Relaxed surfaces of LaWB4 (Pbam)

Miller indices refer to the conventional cell with roughly a = 6.1 Å, b = 11.8 Å, c = 3.8 Å. A slab's termination, or an adsorbate's site, needn't be the most stable one. Unless it was free, the lattice is the bulk crystal's, which may come from another functional.

A (010) slab (16 B, 4 La and 4 W atoms), relaxed in r2SCAN:
24
Lattice="3.7503 0 0 0 6.1872 0 0 0 26.1349" pbc="T T F"
B 1.875 0.089 8.067
B 1.875 1.711 8.075
La 0 3.831 8.18
W 0 0.772 9.028
B 1.875 5.441 9.56
B 1.875 2.241 9.765
B 1.875 3.932 10.439
B 1.875 0.663 10.674
W 0 5.39 11.025
La 0 2.299 11.874
B 1.875 4.449 12.247
B 1.875 0.116 12.34
B 1.875 3.209 13.795
B 1.875 1.355 13.888
La 0 5.392 14.261
W 0 2.296 15.11
B 1.875 3.757 15.461
B 1.875 0.838 15.696
B 1.875 5.335 16.37
B 1.875 2.347 16.574
W 0 3.866 17.107
La 0 0.737 17.955
B 1.875 3.182 18.068
B 1.875 4.805 18.06

A (110) slab (32 B, 8 La and 8 W atoms), relaxed in r2SCAN:
48
Lattice="3.7503 0 0 0 13.4892 0 0 0 26.3405" pbc="T T F"
La 0 7.587 7.725
B 1.875 5.565 8.068
B 1.875 3.93 8.39
B 1.875 9.543 8.862
La 0 1.605 9.054
W 0 4.821 9.214
B 1.875 11.158 9.526
B 1.875 12.908 9.485
B 1.875 6.424 9.621
B 1.875 8.212 9.963
B 1.875 3.463 10.06
W 0 9.786 10.067
W 0 12.263 10.52
B 1.875 5.076 10.834
B 1.875 0.291 10.983
B 1.875 2.157 11.261
B 1.875 10.831 11.312
W 0 3.731 11.506
B 1.875 9.081 11.632
La 0 6.938 11.684
B 1.875 12.368 12.22
B 1.875 4.915 12.567
B 1.875 3.091 12.913
La 0 0.885 13.019
La 0 10.467 13.322
B 1.875 8.261 13.428
B 1.875 6.436 13.773
B 1.875 12.473 14.12
B 1.875 2.271 14.708
La 0 4.413 14.656
W 0 7.62 14.835
B 1.875 0.52 15.028
B 1.875 9.194 15.08
B 1.875 11.061 15.358
B 1.875 6.275 15.507
W 0 12.578 15.82
W 0 1.565 16.274
B 1.875 7.889 16.28
B 1.875 3.139 16.377
B 1.875 4.927 16.72
B 1.875 0.194 16.815
B 1.875 11.933 16.855
W 0 6.531 17.127
La 0 9.747 17.287
B 1.875 1.809 17.478
B 1.875 7.422 17.951
B 1.875 5.787 18.273
La 0 3.764 18.615

A (100) slab (32 B, 8 La and 8 W atoms), relaxed in r2SCAN:
48
Lattice="3.7503 0 0 0 11.9866 0 0 0 29.3533" pbc="T T F"
B 1.875 0.662 8.177
B 1.875 2.24 8.558
W 0 0.996 9.188
La 0 4.192 9.198
B 1.875 11.419 9.344
B 1.875 9.914 10.118
B 1.875 2.291 10.324
La 0 7.734 10.696
W 0 10.945 10.736
B 1.875 0.551 10.817
B 1.875 5.496 10.943
B 1.875 3.759 11.423
B 1.875 9.761 11.822
W 0 4.974 12.332
B 1.875 11.593 12.304
La 0 1.773 12.38
B 1.875 6.505 12.398
B 1.875 8.23 12.923
B 1.875 3.713 13.295
B 1.875 5.438 13.8
W 0 6.96 13.851
La 0 10.162 13.9
B 1.875 0.381 14.048
B 1.875 2.158 14.55
B 1.875 8.152 14.803
B 1.875 6.374 15.305
W 0 0.966 15.502
La 0 4.169 15.453
B 1.875 11.431 15.553
B 1.875 9.707 16.059
B 1.875 2.236 16.431
B 1.875 0.512 16.956
B 1.875 5.6 17.049
La 0 7.766 16.973
W 0 10.967 17.021
B 1.875 3.768 17.532
B 1.875 9.753 17.93
B 1.875 11.489 18.411
B 1.875 6.545 18.536
W 0 4.952 18.617
La 0 1.741 18.657
B 1.875 8.284 19.029
B 1.875 3.921 19.235
B 1.875 5.425 20.009
W 0 6.989 20.166
La 0 10.186 20.155
B 1.875 8.233 20.795
B 1.875 6.655 21.177

A (211) slab (80 B, 20 La and 20 W atoms), relaxed in r2SCAN:
120
Lattice="9.7231 0 0 2.893 12.2218 0 0 0 26.2477" pbc="T T F"
La 7.167 1.194 7.995
La 11.115 7.235 8.043
B 8.419 6.013 8.116
W 6.269 6.51 8.142
B 8.179 7.704 8.115
B 12.558 12.138 8.082
B 4.277 1.547 8.215
B 4.059 6.049 8.162
B 7.416 12.121 8.172
W 2.256 0.368 8.364
B 9.216 3.206 8.444
B 3.26 9.168 8.444
La 2.409 3.577 8.484
La 6.307 9.649 8.506
B 10.009 1.604 8.712
B 3.706 10.826 8.744
B 4.178 7.665 8.799
W 11.175 10.409 8.821
W 7.219 4.3 8.938
B 4.924 4.753 8.936
B 9.501 4.847 8.891
B 5.209 2.946 9.028
B 9.118 9.112 8.987
B 8.748 11.01 8.966
B 1.63 1.284 10.226
B 5.473 7.412 10.178
B 4.813 11.511 10.248
B 10.788 5.445 10.311
B 5.795 5.636 10.259
B 9.804 11.716 10.299
W 12.24 12.177 10.347
W 3.397 6.041 10.36
B 10.329 8.798 10.405
B 6.435 2.703 10.49
La 4.425 0.741 10.697
La 8.32 6.824 10.66
B 11.101 7.121 11.031
B 7.241 1.073 11.059
La 9.26 3.057 11.088
W 4.425 3.872 11.117
La 3.466 9.176 11.091
W 8.312 9.974 11.128
B 10.691 10.428 11.127
B 6.787 4.468 11.218
B 2.048 4.281 11.268
B 2.376 2.543 11.378
B 6.259 8.725 11.382
B 5.935 10.526 11.365
B 8.428 0.712 12.473
B 2.927 5.128 12.535
B 2.586 6.895 12.467
B 11.649 11.118 12.496
B 7.906 4.957 12.747
W 10.284 5.562 12.726
B 6.901 11.214 12.728
W 9.303 11.66 12.711
B 3.558 2.354 12.795
B 7.437 8.392 12.769
La 1.524 0.265 12.933
La 5.419 6.366 12.898
La 6.392 2.594 13.349
La 10.288 8.695 13.315
B 4.374 0.568 13.479
W 1.528 3.398 13.521
B 3.905 4.003 13.5
B 8.253 6.606 13.452
W 5.401 9.521 13.537
B 7.803 9.968 13.52
B 8.884 3.832 13.712
B 9.226 2.065 13.781
B 3.383 8.248 13.775
B 3.055 10.064 13.752
B 5.552 0.235 14.866
B 9.435 6.418 14.87
B 8.77 10.656 14.883
B 5.024 4.492 15.03
B 9.763 4.679 14.98
W 7.387 5.088 15.131
B 4.013 10.754 15.12
W 6.392 11.208 15.12
B 0.711 1.839 15.216
La 2.551 5.903 15.16
B 4.57 7.887 15.189
La 11.238 12.006 15.157
La 3.491 2.136 15.588
La 7.386 8.219 15.551
B 1.483 0.162 15.843
B 5.376 6.257 15.758
W 8.414 2.92 15.887
B 1.023 3.515 15.937
W 2.465 9.005 15.901
B 4.9 9.466 15.949
B 6.017 3.324 15.989
B 10.182 7.676 16.022
B 9.891 9.67 15.999
B 6.338 1.548 16.07
B 6.602 6.014 17.22
B 6.888 4.207 17.312
W 4.592 4.66 17.31
B 5.956 10.172 17.282
B 5.587 12.07 17.261
B 7.633 1.295 17.449
B 2.31 4.113 17.357
W 3.53 10.772 17.426
B 1.802 7.356 17.536
B 10.998 10.356 17.504
La 8.397 11.533 17.742
La 9.402 5.383 17.764
B 2.596 5.754 17.804
B 11.444 12.014 17.804
W 9.555 8.592 17.883
B 7.534 7.413 18.033
B 3.632 1.256 18.133
W 5.542 2.45 18.105
B 3.392 2.947 18.132
B 7.752 2.911 18.085
B 7.288 9.061 18.076
La 0.696 1.725 18.205
B 2.146 9.044 18.165
La 4.644 7.766 18.253
